Relaxed surfaces of TaPt3 (P21/m)

Miller indices refer to the conventional cell with roughly a = 4.9 Å, b = 5.6 Å, c = 9.3 Å, beta = 100.5°. A slab's termination, or an adsorbate's site, needn't be the most stable one. Unless it was free, the lattice is the bulk crystal's, which may come from another functional.

A (001) slab (24 Pt and 8 Ta atoms), relaxed in r2SCAN:
32
Lattice="4.8927 0 0 0 5.5644 0 0 0 30.9807" pbc="T T F"
Pt 3.275 1.391 7.424
Pt 0.759 0.033 7.476
Pt 0.759 2.749 7.476
Ta 3.279 4.173 7.652
Ta 4.819 1.391 9.672
Pt 2.412 0.005 9.776
Pt 2.412 2.777 9.776
Pt 4.791 4.173 9.809
Pt 3.31 1.391 12.044
Ta 3.232 4.173 12.045
Pt 0.802 2.783 12.062
Pt 0.802 5.564 12.062
Ta 4.803 1.391 14.316
Pt 4.832 4.173 14.312
Pt 2.366 2.786 14.372
Pt 2.366 5.56 14.372
Pt 3.993 0.004 16.609
Pt 3.993 2.778 16.609
Pt 1.527 1.391 16.668
Ta 1.557 4.173 16.664
Pt 0.665 0.001 18.918
Ta 3.127 1.391 18.936
Pt 0.665 2.782 18.918
Pt 3.05 4.173 18.937
Pt 1.568 1.391 21.172
Pt 3.948 2.787 21.204
Pt 3.948 5.559 21.204
Ta 1.54 4.173 21.309
Ta 3.081 1.391 23.329
Pt 0.708 2.816 23.504
Pt 0.708 5.531 23.504
Pt 3.084 4.173 23.556

A (001) slab (24 Pt and 8 Ta atoms), relaxed in r2SCAN:
32
Lattice="4.8927 0 0 0 5.5644 0 0 0 30.9888" pbc="T T F"
Pt 3.268 1.391 7.414
Pt 0.748 0.037 7.484
Pt 0.748 2.745 7.484
Ta 3.193 4.173 7.652
Ta 4.797 1.391 9.655
Pt 4.827 4.173 9.73
Pt 2.379 0.005 9.801
Pt 2.379 2.778 9.801
Pt 4.001 0.01 12.034
Pt 4.001 2.772 12.034
Pt 1.529 1.391 12.087
Ta 1.559 4.173 12.096
Pt 0.677 0.006 14.341
Pt 0.677 2.777 14.341
Ta 3.122 1.391 14.359
Pt 3.062 4.173 14.36
Pt 1.585 1.391 16.629
Pt 3.97 2.788 16.647
Ta 1.524 4.173 16.63
Pt 3.97 5.559 16.647
Ta 3.087 1.391 18.893
Pt 3.118 4.173 18.902
Pt 0.646 2.793 18.955
Pt 0.646 5.554 18.955
Pt 2.268 2.787 21.188
Pt 2.268 5.56 21.188
Pt 4.713 1.391 21.259
Ta 4.743 4.173 21.334
Ta 1.453 1.391 23.337
Pt 3.898 2.819 23.505
Pt 3.898 5.528 23.505
Pt 1.378 4.173 23.575

A (100) slab (36 Pt and 12 Ta atoms), relaxed in r2SCAN:
48
Lattice="5.5644 0 0 0 9.3238 0 0 0 28.1743" pbc="T T F"
Pt 0.021 2.891 7.567
Pt 2.761 2.891 7.567
Pt 1.391 0.533 7.834
Ta 4.173 0.549 8.119
Pt 0.017 7.431 8.316
Pt 2.765 7.431 8.316
Pt 1.391 5.08 8.553
Ta 4.173 5.015 8.698
Ta 1.391 2.482 9.799
Pt 4.173 2.501 9.89
Pt 0.013 0.071 10.342
Pt 2.769 0.071 10.342
Ta 1.391 6.958 10.596
Pt 4.173 6.979 10.677
Pt 0.001 4.6 11.056
Pt 2.781 4.6 11.056
Pt 0.015 2.04 12.3
Pt 2.768 2.04 12.3
Pt 1.391 8.98 12.727
Ta 4.173 8.97 12.736
Pt 2.785 6.573 13.059
Pt 5.562 6.573 13.059
Pt 1.391 4.126 13.54
Ta 4.173 4.122 13.477
Pt 4.173 1.602 14.634
Ta 1.391 1.606 14.697
Pt 0.003 8.479 15.115
Pt 2.78 8.479 15.115
Ta 1.391 6.082 15.438
Pt 4.173 6.072 15.447
Pt 2.797 3.689 15.874
Pt 5.55 3.689 15.874
Pt 2.783 1.128 17.118
Pt 5.563 1.128 17.118
Pt 1.391 8.073 17.497
Ta 4.173 8.094 17.579
Pt 2.795 5.657 17.832
Pt 5.552 5.657 17.832
Pt 1.391 3.228 18.284
Ta 4.173 3.246 18.375
Ta 1.391 0.713 19.476
Pt 4.173 0.649 19.621
Pt 2.799 7.621 19.858
Pt 5.547 7.621 19.858
Ta 1.391 5.179 20.055
Pt 4.173 5.195 20.341
Pt 2.803 2.837 20.608
Pt 5.543 2.837 20.608

A (10-1) slab (36 Pt and 12 Ta atoms), relaxed in r2SCAN:
48
Lattice="5.5644 0 0 0 9.701 0 0 0 27.972" pbc="T T F"
Pt 2.819 1.218 7.698
Pt 5.528 1.218 7.698
Pt 0.034 4.071 8.185
Pt 2.748 4.071 8.185
Pt 1.391 6.502 8.269
Ta 4.173 6.29 8.392
Pt 4.173 8.806 8.621
Ta 1.391 9.173 9.067
Pt 1.391 2.245 9.744
Ta 4.173 2.174 9.758
Ta 1.391 4.881 10.448
Pt 4.173 4.768 10.477
Pt 2.805 7.303 10.532
Pt 5.542 7.303 10.532
Pt 2.797 0.268 11.258
Pt 5.55 0.268 11.258
Pt 0.011 2.932 12.089
Pt 2.771 2.932 12.089
Pt 0.013 5.636 12.81
Pt 2.77 5.636 12.81
Pt 1.391 8.092 12.912
Ta 4.173 8.06 12.863
Ta 1.391 1.028 13.596
Pt 4.173 1.032 13.612
Pt 1.391 3.779 14.36
Ta 4.173 3.784 14.376
Pt 4.173 6.42 15.06
Ta 1.391 6.452 15.109
Pt 2.795 8.876 15.162
Pt 5.552 8.876 15.162
Pt 2.793 1.88 15.883
Pt 5.553 1.88 15.883
Pt 0.014 4.543 16.714
Pt 2.768 4.543 16.714
Pt 0.023 7.209 17.44
Pt 2.76 7.209 17.44
Pt 1.391 0.043 17.495
Ta 4.173 9.632 17.524
Ta 1.391 2.637 18.214
Pt 4.173 2.566 18.228
Ta 4.173 5.339 18.905
Pt 1.391 5.707 19.351
Ta 1.391 8.222 19.58
Pt 4.173 8.01 19.703
Pt 2.816 0.74 19.787
Pt 5.531 0.74 19.787
Pt 0.037 3.593 20.274
Pt 2.745 3.593 20.274

A (201) slab (60 Pt and 20 Ta atoms), relaxed in r2SCAN:
80
Lattice="5.5644 0 0 0 20.1295 0 0 0 24.3468" pbc="T T F"
Pt 2.811 4.951 7.539
Pt 5.536 4.951 7.539
Pt 4.173 7.362 7.514
Pt 1.391 14.939 7.5
Ta 4.173 14.973 7.632
Pt 0.024 17.324 7.698
Pt 2.758 17.324 7.698
Ta 1.391 7.307 7.784
Pt 2.82 9.748 7.768
Pt 5.526 9.748 7.768
Pt 4.173 12.326 7.823
Pt 1.391 19.825 7.799
Pt 0.013 2.071 7.959
Pt 2.769 2.071 7.959
Ta 4.173 19.796 8.041
Ta 1.391 12.127 8.126
Pt 1.391 3.835 9.643
Ta 4.173 3.821 9.599
Pt 2.8 13.925 9.68
Pt 5.546 13.925 9.68
Ta 1.391 16.337 9.841
Pt 2.792 6.365 9.88
Pt 5.555 6.365 9.88
Ta 4.173 8.759 9.932
Pt 4.173 16.355 9.886
Pt 1.391 8.825 9.955
Ta 1.391 1.113 10.121
Pt 0.01 18.788 10.111
Pt 2.772 18.788 10.111
Pt 4.173 1.133 10.193
Pt 2.786 11.207 10.215
Pt 5.561 11.207 10.215
Pt 2.786 2.874 11.856
Pt 5.561 2.874 11.856
Ta 4.173 12.904 11.929
Ta 1.391 5.286 12.001
Pt 4.173 5.274 12.03
Pt 1.391 12.92 11.982
Pt 2.785 15.38 12.11
Pt 5.562 15.38 12.11
Pt 0.003 7.738 12.237
Pt 2.78 7.738 12.237
Pt 1.391 17.843 12.316
Ta 4.173 17.831 12.346
Ta 1.391 10.213 12.418
Pt 4.173 10.197 12.365
Pt 0.004 0.114 12.49
Pt 2.778 0.114 12.49
Pt 0.003 11.911 14.132
Pt 2.779 11.911 14.132
Pt 1.391 1.855 14.154
Ta 4.173 1.875 14.226
Pt 2.792 4.329 14.236
Pt 5.555 4.329 14.236
Pt 4.173 14.292 14.392
Ta 1.391 14.359 14.415
Pt 1.391 6.762 14.461
Ta 4.173 6.78 14.505
Pt 0.009 16.752 14.467
Pt 2.773 16.752 14.467
Pt 0.018 9.193 14.667
Pt 2.764 9.193 14.667
Ta 1.391 19.296 14.748
Pt 4.173 19.282 14.704
Ta 4.173 10.99 16.221
Ta 1.391 3.321 16.306
Pt 2.795 0.917 16.387
Pt 5.551 0.917 16.387
Pt 4.173 3.292 16.547
Pt 1.391 10.791 16.524
Pt 2.806 5.793 16.648
Pt 5.54 5.793 16.648
Pt 0.038 13.369 16.579
Pt 2.744 13.369 16.579
Ta 4.173 15.81 16.562
Ta 1.391 8.144 16.715
Pt 4.173 8.178 16.847
Pt 1.391 15.756 16.833
Pt 0.028 18.167 16.808
Pt 2.754 18.167 16.808

A (12-2) slab (60 Pt and 20 Ta atoms), relaxed in r2SCAN:
80
Lattice="10.858 0 0 -4.3953 10.3634 0 0 0 24.4077" pbc="T T F"
Pt 1.703 7.616 7.513
Pt 0.637 10.157 7.492
Pt 3.889 2.484 7.55
Pt 1.199 2.816 7.607
Pt 2.201 0.287 7.687
Ta 2.77 5.056 7.713
Pt -0.012 5.42 7.701
Pt 9.262 3.257 7.848
Pt 8.133 5.776 7.79
Ta -0.997 8.065 7.852
Pt 6.979 8.337 7.899
Ta 10.278 0.572 8.016
Pt 7.576 1.03 8.044
Pt 5.364 6.122 8.025
Pt 4.256 8.752 7.992
Ta 6.502 3.557 8.172
Ta 2.112 9.351 9.585
Pt 5.379 1.561 9.718
Pt 4.327 4.132 9.654
Pt 3.172 6.725 9.726
Ta 2.584 1.967 9.805
Pt 1.457 4.513 9.931
Pt 0.422 7.115 9.895
Pt -0.706 9.719 9.935
Ta -1.355 4.88 9.984
Pt -0.174 2.284 10.094
Pt -2.377 7.474 10.096
Pt -3.494 10.051 10.084
Ta 5.643 7.843 10.213
Pt 9 0.058 10.295
Pt 7.872 2.697 10.289
Pt 6.795 5.241 10.292
Pt 6.797 0.678 11.907
Ta 5.71 3.263 11.914
Pt 4.586 5.858 11.933
Pt 3.523 8.387 11.876
Pt 4.052 1.058 12.095
Pt 2.9 3.622 12.126
Ta 1.831 6.249 12.129
Pt 0.71 8.832 12.126
Pt 1.26 1.406 12.282
Pt 0.108 3.97 12.313
Pt -0.946 6.56 12.282
Ta -2.067 9.142 12.279
Ta 9.307 1.766 12.494
Pt 8.22 4.35 12.501
Pt 7.099 7.005 12.532
Pt 6.036 9.534 12.475
Pt 7.145 2.331 14.118
Pt 6.017 4.971 14.112
Pt 3.827 10.151 14.116
Ta 4.979 7.549 14.195
Pt 4.334 2.745 14.314
Pt 3.258 5.341 14.324
Pt 2.141 7.918 14.312
Ta 5.514 0.149 14.424
Pt 2.703 0.516 14.477
Pt 0.47 5.673 14.473
Pt -0.657 8.277 14.513
Ta 1.575 3.062 14.603
Pt -1.22 3.467 14.69
Pt -3.408 8.667 14.682
Pt -0.167 0.896 14.754
Ta -2.348 6.041 14.822
Ta 8.515 1.472 16.236
Pt 7.441 3.999 16.363
Ta 4.739 4.456 16.392
Pt 6.366 6.64 16.415
Pt 5.258 9.27 16.382
Pt 3.643 7.055 16.509
Pt 5.756 1.772 16.559
Ta 0.761 7.327 16.556
Pt 2.489 9.616 16.618
Pt 1.958 4.741 16.72
Pt -0.224 9.972 16.707
Ta -3.006 10.336 16.695
Pt 2.96 2.213 16.801
Pt 0.271 2.544 16.857
Pt -0.873 5.235 16.916
Pt -1.939 7.776 16.895
